Relaxed structures: HfZn3AlGa2

The Al and Ga atoms of HfZn3AlGa2 were arranged in different patterns on the sites that they share. All patterns used one cell of 14 atoms with 6 of these sites, and the atoms and the lattice relaxed.

HfZn3AlGa2 (C2/m), C2/m order with 67% unlike pairs, relaxed in r2SCAN:
{"group": "C2/m", "cell": {"a": 9.47, "b": 5.569, "c": 5.701, "beta": 124.44}, "sites": [["Al", "2b", 0, 0.5, 0], ["Ga", "4e", 0.25, 0.25, 0], ["Hf", "2a", 0, 0, 0], ["Zn", "2c", 0, 0, 0.5], ["Zn", "4f", 0.25, 0.25, 0.5]]}

HfZn3AlGa2 (C2/m), C2/m order with 67% unlike pairs, relaxed in PBEsol:
{"group": "C2/m", "cell": {"a": 9.438, "b": 5.549, "c": 5.664, "beta": 124.54}, "sites": [["Al", "2b", 0, 0.5, 0], ["Ga", "4e", 0.25, 0.25, 0], ["Hf", "2a", 0, 0, 0], ["Zn", "2c", 0, 0, 0.5], ["Zn", "4f", 0.25, 0.25, 0.5]]}

HfZn3AlGa2 (C2/c), relaxed in PBEsol:
{"group": "C2/c", "cell": {"a": 9.874, "b": 5.475, "c": 9.561, "beta": 108.97}, "sites": [["Al", "4a", 0, 0, 0], ["Ga", "4b", 0, 0.5, 0], ["Ga", "4e", 0, 0.2432, 0.25], ["Hf", "4e", 0, 0.2562, 0.75], ["Zn", "4c", 0.25, 0.25, 0], ["Zn", "8f", 0.2487, 0.0052, 0.7472]]}

HfZn3AlGa2 (P1), relaxed in PBEsol:
14
Lattice="5.5097 -0.0135 0.0087 -2.7515 1.6016 4.6514 0.0234 -9.5093 0.0666" pbc="T T T"
Ga 4.122 -2.375 0.041
Al 2.765 -9.507 0.081
Hf 5.52 -9.512 0.084
Zn 1.407 -3.954 2.346
Zn 0.015 -1.581 2.344
Zn -1.386 0.791 2.347
Zn 1.395 -8.705 2.403
Zn 2.776 -6.344 2.381
Zn -1.351 -3.969 2.353
Ga -1.355 -5.536 4.697
Ga 1.398 -5.544 4.702
Ga -2.725 -3.15 4.671
Hf 0.031 -3.172 4.681
Al -1.379 -0.785 4.666

HfZn3AlGa2 (C2/m), C2/m order with 33% unlike pairs, relaxed in r2SCAN:
{"group": "C2/m", "cell": {"a": 9.937, "b": 5.509, "c": 9.583, "beta": 108.81}, "sites": [["Al", "4e", 0.25, 0.25, 0], ["Ga", "4f", 0.25, 0.25, 0.5], ["Ga", "4i", 0.2463, 0.5, 0.2463], ["Hf", "4i", 0.2482, 0, 0.2518], ["Zn", "2a", 0, 0, 0], ["Zn", "2d", 0, 0.5, 0.5], ["Zn", "8j", 0.0027, 0.2506, 0.7502]]}

HfZn3AlGa2 (C2/m), C2/m order with 33% unlike pairs, relaxed in PBEsol:
{"group": "C2/m", "cell": {"a": 9.863, "b": 5.49, "c": 9.549, "beta": 108.88}, "sites": [["Al", "4e", 0.25, 0.25, 0], ["Ga", "4f", 0.25, 0.25, 0.5], ["Ga", "4i", 0.2465, 0.5, 0.2471], ["Hf", "4i", 0.2482, 0, 0.2517], ["Zn", "2a", 0, 0, 0], ["Zn", "2d", 0, 0.5, 0.5], ["Zn", "8j", 0.0025, 0.2506, 0.7499]]}
